Relaxed structures from a DFT study of one Fe atom on free-standing graphene with a divacancy whose 4 rim atoms are replaced by O

They can include metastable forms and reference structures, such as a clean host or a free molecule. Learned potentials proposed many of the starting structures, and made any amorphous part.

A slab (C66FeO4, net moment 2 μB), relaxed in r2SCAN+rVV10:
71
Lattice="14.7285 0 0 -7.3642 12.7552 0 0 0 14" pbc="T T F"
O 7.484 10.948 6.053
C 6.576 10.265 6.739
O 5.413 12.332 7.042
C 5.393 10.939 7.095
C 6.722 8.873 7.164
C 11.645 0.302 7.352
C 5.515 8.151 7.371
C 7.972 8.206 7.4
C 4.274 8.834 7.447
C 4.233 10.246 7.404
C 11.74 1.719 7.477
C 10.485 2.459 7.542
C 6.765 6.042 7.491
C 5.53 6.737 7.501
C 7.986 6.776 7.475
C 3.034 10.961 7.529
C 3.068 12.389 7.496
C 9.217 0.359 7.609
C 9.241 1.772 7.584
C 8.006 2.49 7.618
C 12.945 2.472 7.569
C -1.812 3.869 7.619
C 5.547 3.913 7.636
C 8.001 3.91 7.577
C 10.463 3.885 7.569
C 4.316 4.608 7.649
C 6.773 4.624 7.566
C 9.226 4.617 7.566
C 11.68 4.595 7.596
C -3.057 6.022 7.636
C 4.306 6.024 7.598
C 9.217 6.044 7.557
C 3.071 6.719 7.629
C 10.444 6.751 7.61
C 3.06 8.132 7.589
C 1.829 10.262 7.649
C 6.773 0.364 7.743
O -0.569 1.778 7.661
C 6.781 1.783 7.69
C 0.638 2.459 7.705
C 5.545 2.495 7.702
C 0.637 3.881 7.693
C 3.086 3.896 7.7
C -0.586 4.595 7.676
C 1.858 4.593 7.696
C -0.601 6.007 7.702
C 1.847 6.012 7.684
C -1.832 6.728 7.7
C 0.623 6.719 7.71
C 0.616 8.137 7.722
C -4.298 8.178 7.682
C 1.836 8.842 7.664
C 9.2 8.927 7.666
C 0.614 10.982 7.718
C 0.63 12.404 7.699
O 1.898 0.365 7.835
C 4.322 0.372 7.831
C 1.855 1.774 7.769
C 4.324 1.796 7.765
C 3.086 2.482 7.752
C -1.836 8.146 7.757
C -3.064 8.871 7.78
C -0.608 8.853 7.764
C -3.045 10.291 7.847
C -0.601 10.272 7.775
C -1.822 10.992 7.821
Fe 7.801 11.64 7.775
C -1.813 12.406 7.814
C -5.512 10.314 7.947
C -4.281 11.004 7.925
C -4.225 12.422 7.89

A slab (C66FeO4, net moment 2 μB), relaxed in r2SCAN+rVV10:
71
Lattice="14.7285 0 0 -7.3642 12.7552 0 0 0 14" pbc="T T F"
O 5.161 12.713 5.985
C 11.591 0.423 6.78
C 11.669 1.801 7.157
C 3.089 12.414 7.195
Fe 6.611 12.498 7.164
O -0.611 1.818 7.276
C 12.878 2.529 7.256
O 1.81 0.391 7.433
C 9.218 0.358 7.361
C 1.816 1.783 7.445
C 9.209 1.774 7.389
C 0.621 2.496 7.392
C 10.437 2.492 7.368
C -1.833 3.906 7.404
C 0.613 3.91 7.448
C 3.123 10.993 7.401
C 0.617 12.404 7.447
C 6.738 0.349 7.487
C 4.251 0.352 7.507
C 4.274 1.778 7.501
C 6.742 1.765 7.498
C 3.048 2.483 7.497
C 5.504 2.469 7.524
C 7.973 2.47 7.483
C 3.054 3.896 7.53
C 10.437 3.896 7.485
C -0.604 4.627 7.46
C 1.838 4.613 7.514
C 11.657 4.61 7.474
C -3.066 6.025 7.545
C -0.609 6.035 7.513
C -1.842 6.747 7.539
C 0.62 6.748 7.541
C 0.623 8.166 7.544
C -0.612 8.87 7.531
C -0.615 10.284 7.503
C 1.879 10.291 7.466
C -1.867 10.988 7.528
C 0.624 10.988 7.453
C -4.333 12.428 7.533
C -1.865 12.398 7.514
C 5.511 3.885 7.574
C 7.974 3.883 7.56
C 4.287 4.594 7.583
C 6.743 4.584 7.614
C 9.203 4.593 7.573
C 1.84 6.033 7.552
C 4.287 6.007 7.634
C 9.212 5.998 7.644
C 3.07 6.734 7.605
C 10.434 6.725 7.618
C -4.294 8.143 7.65
C -1.844 8.162 7.558
C 3.078 8.153 7.612
C -3.084 8.873 7.599
C 1.858 8.87 7.55
C -3.111 10.294 7.586
C 4.356 10.286 7.649
C -4.38 11.011 7.632
C 6.744 5.993 7.694
C 5.516 6.699 7.707
C 7.981 6.691 7.722
C 4.31 8.86 7.693
C 5.516 8.11 7.77
C 7.983 8.085 7.804
C 9.199 8.836 7.753
C -5.556 10.227 7.779
C 6.762 8.763 7.854
C 6.733 10.148 7.93
C 5.622 10.927 7.861
O 7.967 10.865 8.015

A slab (C66FeO4, net moment 1 μB), relaxed in r2SCAN+rVV10:
71
Lattice="14.7285 0 0 -7.3642 12.7552 0 0 0 14" pbc="T T F"
Fe -0.001 0.001 6.548
O 1.863 0.45 7.203
O -0.544 1.84 7.204
O 7.905 10.915 7.199
O 5.498 12.305 7.199
C 9.215 0.345 7.35
C 11.657 0.308 7.289
C 4.279 0.375 7.332
C 11.749 1.72 7.304
C 1.863 1.838 7.347
C 9.241 1.757 7.35
C 10.485 2.449 7.337
C 0.658 2.534 7.347
C 12.925 2.505 7.291
C -1.817 3.894 7.333
C -4.311 8.154 7.35
C -3.101 8.883 7.35
C 9.179 8.861 7.33
C 6.703 10.222 7.342
C -5.564 10.25 7.289
C -3.123 10.306 7.337
C 5.498 10.917 7.342
C -4.387 11.036 7.304
C -4.295 12.448 7.291
C 3.082 12.381 7.33
C 6.748 0.358 7.362
C 4.311 1.796 7.364
C 6.769 1.771 7.37
C 3.087 2.517 7.392
C 5.534 2.483 7.384
C 8.002 2.473 7.368
C 0.634 3.933 7.392
C 3.079 3.92 7.434
C 5.537 3.901 7.415
C 7.999 3.885 7.379
C 10.462 3.872 7.35
C -0.602 4.633 7.365
C 1.853 4.628 7.434
C 4.311 4.614 7.44
C 6.764 4.598 7.406
C 9.223 4.588 7.368
C 11.672 4.601 7.351
C -3.066 6.024 7.363
C -0.619 6.035 7.385
C 1.838 6.042 7.441
C 6.753 6.009 7.413
C 9.215 6.007 7.369
C -1.853 6.749 7.371
C 0.608 6.747 7.415
C 5.523 6.714 7.438
C 7.98 6.721 7.382
C 10.428 6.731 7.362
C 3.05 8.141 7.439
C 5.508 8.128 7.431
C 7.963 8.123 7.361
C -1.862 8.167 7.368
C 0.597 8.158 7.407
C 4.282 8.835 7.431
C 6.728 8.822 7.388
C -0.637 8.871 7.38
C 1.825 8.854 7.414
C 4.274 10.239 7.388
C -0.64 10.283 7.368
C 1.828 10.273 7.382
C -1.88 10.998 7.35
C 0.592 10.985 7.369
C 3.051 10.959 7.361
C -1.854 12.41 7.351
C 0.613 12.398 7.362
C 4.299 6.021 7.452
C 3.063 6.734 7.452

A slab (C66FeO4), relaxed in r2SCAN+rVV10:
71
Lattice="14.7285 0 0 -7.3642 12.7552 0 0 0 14" pbc="T T F"
O 5.835 12.086 5.875
C 5.638 10.911 6.477
C 4.339 10.292 6.705
C 6.789 10.207 6.804
O 7.978 10.899 6.822
C 3.104 11.002 6.808
C 6.733 0.358 6.926
C 9.181 0.377 6.941
C 6.717 1.779 6.941
C 5.504 2.494 6.945
C 12.716 2.5 6.936
C 5.512 8.148 6.942
C 3.068 8.161 6.934
C 1.844 8.866 6.924
C 4.303 8.875 6.866
C 1.865 10.291 6.881
C 0.616 10.989 6.924
C -1.851 12.396 6.943
C 0.603 12.41 6.919
C 3.081 12.436 6.935
C 4.288 0.359 6.973
Fe 13.452 0.736 7.002
C 4.302 1.785 6.959
C 9.129 1.795 6.98
C 11.489 1.869 7.005
C 3.096 2.493 7.021
C 7.916 2.501 6.971
C 10.294 2.559 7.003
C 3.063 3.906 7.049
C 5.5 3.911 6.972
C 7.937 3.92 6.997
C 10.373 3.95 7.022
C 4.28 4.618 7
C 6.718 4.624 6.995
C 9.156 4.648 7.025
C 4.28 6.032 6.995
C 6.726 6.035 7.018
C 3.057 6.738 6.996
C 5.504 6.738 6.99
C 7.956 6.741 7.045
C -1.842 8.147 7.032
C 0.614 8.148 6.998
C 7.968 8.136 7.032
C 6.753 8.826 6.969
C -3.078 8.87 7.024
C -0.614 8.857 6.998
C 9.197 8.861 7.018
C -5.556 10.251 6.957
C -3.099 10.292 6.997
C -0.613 10.276 6.963
C -4.357 11.018 6.996
C -1.858 10.985 6.97
C -4.292 12.439 7.035
C 11.557 0.49 7.071
C -1.866 3.868 7.068
C 1.829 4.59 7.127
C 11.628 4.614 7.061
C -3.083 6.027 7.079
C -0.616 5.993 7.116
C 1.83 6.016 7.059
C 9.181 6.047 7.053
C -1.845 6.726 7.072
C 0.607 6.724 7.072
C 10.42 6.744 7.069
C -4.297 8.158 7.05
O 1.913 0.395 7.169
C 1.918 1.771 7.188
C -0.612 4.565 7.191
C 0.62 3.85 7.291
C 0.734 2.416 7.519
O -0.182 1.657 8.125

A slab (C66FeO4), relaxed in r2SCAN+rVV10:
71
Lattice="14.7285 0 0 -7.3642 12.7552 0 0 0 14" pbc="T T F"
C 11.521 1.851 6.064
C 11.613 0.455 6.188
C 9.142 1.792 6.247
C 10.319 2.545 6.159
C 12.776 2.47 6.188
C 10.383 3.941 6.247
C 9.189 0.367 6.348
C 7.926 2.497 6.316
C 7.94 3.919 6.324
C 9.164 4.642 6.316
C 11.641 4.613 6.348
C 6.718 1.779 6.422
C -1.864 3.861 6.417
C 6.717 4.625 6.402
C 9.182 6.047 6.422
C 3.089 12.438 6.417
C 6.731 0.361 6.492
C 5.504 2.494 6.484
C 5.498 3.914 6.463
C 4.277 4.62 6.548
C -3.084 6.026 6.476
C 6.723 6.036 6.463
C 5.501 6.74 6.548
C 7.956 6.741 6.484
C 10.417 6.745 6.493
C 0.603 12.412 6.476
C 4.301 1.789 6.61
C 4.276 6.034 6.564
C -1.854 6.726 6.589
C 3.05 6.742 6.625
C 7.965 8.135 6.61
C -4.306 8.159 6.612
C -1.852 8.154 6.639
C -0.624 10.282 6.639
C 0.612 10.997 6.589
C -1.855 12.404 6.612
C 4.289 0.369 6.688
C 3.09 2.499 6.694
C 3.06 3.912 6.653
C -0.633 4.558 6.699
C 1.824 4.594 6.725
C -0.629 5.992 6.666
C 1.823 6.022 6.669
C 0.598 6.727 6.698
C 5.506 8.149 6.653
C 0.607 8.152 6.691
C 3.06 8.165 6.669
C 6.745 8.829 6.694
C -3.087 8.876 6.659
C -0.624 8.863 6.671
C 1.837 8.873 6.698
C 4.297 8.878 6.725
C 9.189 8.856 6.689
C -3.109 10.298 6.718
C 1.86 10.303 6.666
C -1.867 10.989 6.659
C 3.1 11.023 6.699
C -4.368 11.025 6.83
C 1.922 1.793 6.949
C 0.613 3.858 6.888
C 6.772 10.194 6.949
C -5.57 10.252 6.858
C 4.329 10.294 6.888
C -4.3 12.452 6.858
O 1.931 0.415 7.044
Fe 13.338 0.802 6.96
O 7.97 10.875 7.043
C 0.719 2.455 7.248
C 5.597 10.904 7.248
O -0.178 1.801 7.936
O 5.715 12.008 7.936

A slab (C66FeO4), relaxed in r2SCAN+rVV10:
71
Lattice="14.7285 0 0 -7.3642 12.7552 0 0 0 14" pbc="T T F"
C 4.305 6.005 6.546
C 3.069 6.718 6.546
C 6.754 0.341 6.645
C 4.317 1.78 6.638
C 6.776 1.754 6.635
C 3.094 2.501 6.609
C 5.54 2.466 6.618
C 8.008 2.456 6.638
C 0.64 3.918 6.61
C 3.086 3.904 6.565
C 5.543 3.885 6.586
C 8.005 3.868 6.625
C -0.596 4.617 6.639
C 1.86 4.612 6.566
C 4.318 4.598 6.558
C 6.771 4.581 6.596
C 9.229 4.572 6.639
C -3.061 6.008 6.645
C -0.613 6.019 6.619
C 1.844 6.026 6.558
C 6.76 5.992 6.588
C 9.222 5.99 6.637
C -1.848 6.732 6.635
C 0.614 6.731 6.585
C 5.53 6.697 6.561
C 7.987 6.704 6.622
C 10.434 6.715 6.646
C 0.603 8.142 6.595
C 3.056 8.125 6.561
C 5.514 8.111 6.571
C 7.97 8.106 6.644
C -1.856 8.151 6.638
C 1.831 8.838 6.588
C 4.288 8.819 6.571
C 6.734 8.805 6.616
C -0.631 8.855 6.625
C 4.28 10.222 6.617
C -0.634 10.267 6.638
C 1.834 10.257 6.622
C 3.057 10.943 6.645
C 0.598 10.969 6.637
C 0.62 12.382 6.646
C 9.221 0.33 6.658
C 11.663 0.291 6.722
C 4.285 0.358 6.673
C 9.248 1.741 6.659
C 11.756 1.703 6.708
C 1.87 1.823 6.656
C 10.491 2.433 6.672
C 0.665 2.519 6.657
C 12.932 2.49 6.719
C -1.811 3.878 6.674
C 10.469 3.856 6.658
C 11.678 4.584 6.657
C -4.304 8.138 6.658
C 9.185 8.845 6.677
C -3.095 8.867 6.657
C -5.558 10.234 6.72
C 6.709 10.204 6.664
C -3.117 10.29 6.671
C 5.504 10.9 6.665
C -4.382 11.02 6.706
C -1.874 10.982 6.657
C -4.289 12.432 6.717
C -1.847 12.394 6.656
C 3.089 12.365 6.677
O 1.87 0.435 6.799
O -0.537 1.824 6.801
O 7.911 10.898 6.807
O 5.504 12.288 6.808
Fe 7.37 12.74 7.454

A slab (C66FeO4), relaxed in r2SCAN+rVV10:
71
Lattice="14.7285 0 0 -7.3642 12.7552 0 0 0 14" pbc="T T F"
O 6.207 12.691 5.836
Fe 6.044 12.625 7.41
C 11.693 0.394 7.904
C 5.6 10.907 7.902
C 3.106 10.983 7.933
C 3.123 12.418 7.943
C 9.228 0.354 8.026
C 11.679 1.795 8.047
C 4.301 8.841 8.044
C 1.847 8.863 8.023
C 6.753 10.168 8.035
C -0.619 10.282 8.034
C 1.866 10.285 7.983
C 4.338 10.258 7.953
O 7.95 10.865 8.02
C -1.87 10.988 8.046
C 0.619 10.987 8.008
C -4.332 12.437 8.05
C -1.862 12.398 8.049
C 0.623 12.404 8.028
C 6.743 0.348 8.055
O 1.837 0.384 8.056
C 4.26 0.353 8.056
O -0.647 1.804 8.067
C 1.808 1.764 8.063
C 4.271 1.777 8.076
C 6.742 1.763 8.087
C 9.216 1.77 8.081
C 0.597 2.468 8.067
C 3.039 2.477 8.078
C 5.502 2.469 8.098
C 7.973 2.469 8.108
C 10.438 2.496 8.108
C 12.876 2.541 8.087
C -1.84 3.917 8.118
C 0.602 3.889 8.086
C 3.047 3.889 8.093
C 5.507 3.884 8.123
C 7.971 3.885 8.145
C 10.431 3.904 8.146
C -0.608 4.627 8.106
C 1.828 4.599 8.09
C 4.281 4.589 8.114
C 6.738 4.586 8.148
C 11.65 4.618 8.139
C -3.071 6.032 8.136
C -0.613 6.033 8.1
C 1.83 6.022 8.087
C 4.281 6.003 8.116
C -1.847 6.748 8.108
C 0.614 6.743 8.079
C 3.06 6.723 8.089
C 5.51 6.7 8.136
C 10.427 6.732 8.147
C -4.299 8.148 8.122
C 3.067 8.141 8.053
C 5.511 8.11 8.11
C 7.974 8.097 8.148
C -1.849 8.163 8.084
C 0.615 8.161 8.051
C 6.754 8.782 8.126
C 9.191 8.839 8.117
C -3.089 8.875 8.088
C -0.618 8.869 8.052
C -5.574 10.232 8.065
C -3.115 10.296 8.063
C -4.381 11.015 8.055
C 9.197 4.6 8.16
C 6.738 5.996 8.159
C 9.204 6.007 8.164
C 7.972 6.699 8.164

A slab (C66FeO4, net moment 2 μB), relaxed in r2SCAN+rVV10:
71
Lattice="14.7285 0 0 -7.3642 12.7552 0 0 0 14" pbc="T T F"
O 5.711 11.717 5.902
C 5.595 10.749 6.823
Fe 13.553 0.112 7.223
O 7.949 10.848 7.237
C 6.763 10.118 7.271
C 4.322 10.233 7.286
C 3.116 11.002 7.473
C 4.298 8.846 7.589
C -5.578 10.245 7.553
C 1.873 10.308 7.61
C 5.507 8.118 7.71
C 3.065 8.162 7.732
C 6.748 8.791 7.654
C 1.846 8.884 7.685
C 9.185 8.861 7.735
C -3.121 10.319 7.731
C -0.619 10.306 7.737
C -4.394 11.038 7.658
C -1.873 11.012 7.742
C 0.623 11.01 7.698
C 3.133 12.438 7.69
C -4.337 12.459 7.736
O 1.821 0.416 7.807
C 4.253 0.375 7.794
C 6.742 0.37 7.802
C 9.232 0.37 7.796
C 7.969 8.116 7.799
C -1.852 8.189 7.844
C 0.614 8.186 7.785
C -3.094 8.9 7.801
C -0.62 8.893 7.779
C -1.864 12.421 7.766
C 0.623 12.426 7.751
C 11.701 0.394 7.876
C 1.817 1.798 7.911
C 4.274 1.799 7.877
C 6.744 1.783 7.89
C 9.219 1.784 7.934
C 3.048 2.504 7.916
C 5.505 2.489 7.916
C 4.281 6.026 7.907
C 1.832 6.054 7.916
C 5.51 6.72 7.873
C 7.969 6.724 7.935
C -1.85 6.776 7.944
C 0.613 6.772 7.89
C 3.062 6.75 7.863
C -4.305 8.174 7.851
O -0.617 1.849 8.049
C 11.676 1.796 8.027
C 0.623 2.516 8.001
C 7.975 2.487 7.954
C 10.437 2.513 8.021
C 0.61 3.932 8.012
C 3.051 3.917 7.952
C 5.509 3.905 7.961
C 7.972 3.904 8.005
C 1.834 4.634 7.966
C 4.285 4.614 7.95
C 6.739 4.607 7.987
C 9.196 4.623 8.031
C -0.605 4.657 8.037
C 6.737 6.017 7.95
C 9.201 6.032 7.993
C -3.075 6.059 8.005
C -0.614 6.063 7.966
C 10.423 6.759 7.962
C 12.869 2.57 8.098
C -1.839 3.942 8.088
C 10.43 3.924 8.057
C 11.648 4.645 8.069

A slab (C66FeO4, net moment 2 μB), relaxed in r2SCAN+rVV10:
71
Lattice="14.7285 0 0 -7.3642 12.7552 0 0 0 14" pbc="T T F"
C 11.579 0.331 6.111
C 11.636 1.748 6.076
C 12.866 2.44 6.054
C 9.167 0.347 6.187
Fe -0.446 1.113 6.224
C 9.177 1.761 6.18
C 7.955 2.48 6.226
C 10.4 2.461 6.153
C 7.963 3.9 6.236
C 10.419 3.882 6.22
C 9.191 4.607 6.242
C 4.269 10.271 6.25
C 3.031 10.957 6.236
C 5.5 10.978 6.232
C 3.032 12.381 6.17
O 5.458 12.388 6.167
C 6.725 0.348 6.303
C 6.741 1.771 6.283
C -1.846 3.826 6.335
C 5.519 3.91 6.337
C 6.739 4.616 6.277
C 11.652 4.575 6.319
C 6.732 6.034 6.289
C 9.187 6.025 6.3
C 5.507 6.74 6.315
C 7.956 6.746 6.298
C 5.497 8.159 6.304
C 7.941 8.158 6.324
C 4.269 8.857 6.301
C 6.718 8.872 6.308
C 1.809 10.258 6.3
C 6.717 10.293 6.296
C 0.574 10.969 6.312
O 7.923 10.975 6.341
C 0.582 12.389 6.258
C 5.526 2.49 6.352
C 4.295 4.62 6.411
C -3.089 6.002 6.39
C 4.283 6.034 6.371
C -1.862 6.709 6.444
C 3.048 6.728 6.402
C 10.412 6.731 6.364
C -1.871 8.136 6.435
C 0.582 8.129 6.435
C 3.039 8.144 6.351
C -4.326 8.158 6.405
C -0.646 8.843 6.425
C 1.808 8.84 6.365
C -3.108 8.868 6.433
C 9.166 8.884 6.383
C -5.59 10.281 6.433
C -0.651 10.263 6.384
C -1.887 10.981 6.418
C -1.862 12.394 6.393
C 4.287 0.364 6.507
C 4.321 1.792 6.474
C -0.631 5.977 6.525
C 1.824 6.016 6.499
C 0.59 6.71 6.51
C -3.13 10.293 6.461
C -4.386 11.034 6.526
C 3.122 2.506 6.598
C 3.081 3.918 6.554
C -0.617 4.547 6.6
C 1.839 4.601 6.629
C -4.29 12.451 6.653
C 0.633 3.88 6.836
C 1.962 1.813 6.908
O 1.943 0.421 6.965
C 0.778 2.487 7.262
O -0.132 1.804 7.946

A slab (C66FeO4, net moment 1 μB), relaxed in r2SCAN+rVV10:
71
Lattice="14.7285 0 0 -7.3642 12.7552 0 0 0 14" pbc="T T F"
C 4.328 4.617 6.549
C 1.855 6.045 6.548
C 4.315 6.024 6.534
C 3.08 6.737 6.534
C 3.067 8.144 6.55
C 6.765 0.36 6.639
C 4.327 1.799 6.636
C 6.786 1.773 6.629
C 3.104 2.519 6.608
C 5.55 2.486 6.612
C 8.018 2.475 6.632
C 0.65 3.936 6.608
C 3.096 3.922 6.559
C 5.553 3.904 6.577
C 8.016 3.887 6.618
C -0.585 4.635 6.636
C 1.87 4.63 6.559
C 6.781 4.6 6.587
C 9.24 4.591 6.632
C -3.05 6.027 6.64
C -0.602 6.037 6.612
C 6.77 6.011 6.579
C 9.232 6.009 6.631
C 0.625 6.749 6.577
C 5.54 6.716 6.55
C 7.997 6.723 6.615
C 10.444 6.734 6.64
C -1.837 6.752 6.629
C 5.525 8.13 6.562
C 7.98 8.125 6.64
C -1.845 8.17 6.631
C 0.614 8.161 6.586
C 4.299 8.838 6.561
C 6.744 8.825 6.612
C -0.621 8.873 6.617
C 1.841 8.857 6.578
C 4.291 10.241 6.612
C -0.624 10.285 6.631
C 1.845 10.275 6.614
C 0.609 10.988 6.63
C 3.067 10.962 6.639
C 0.63 12.4 6.64
C 9.232 0.348 6.654
C 11.673 0.31 6.723
C 4.296 0.377 6.673
C 11.766 1.722 6.707
C 1.88 1.841 6.66
C 9.258 1.76 6.654
C 0.675 2.537 6.66
C 10.501 2.452 6.669
C 12.942 2.508 6.721
C -1.8 3.897 6.674
C 10.479 3.875 6.654
C 11.689 4.604 6.653
C -4.294 8.157 6.654
C -3.084 8.886 6.653
C 9.195 8.864 6.676
C 6.72 10.224 6.665
C -5.547 10.253 6.723
C -3.107 10.309 6.669
C 5.515 10.92 6.665
C -4.371 11.039 6.706
C -1.863 11.001 6.653
C -1.837 12.413 6.652
C 3.099 12.383 6.676
C -4.279 12.45 6.72
O 1.88 0.454 6.809
O -0.526 1.843 6.81
O 7.921 10.917 6.816
O 5.515 12.307 6.816
Fe 0.016 0.004 7.466
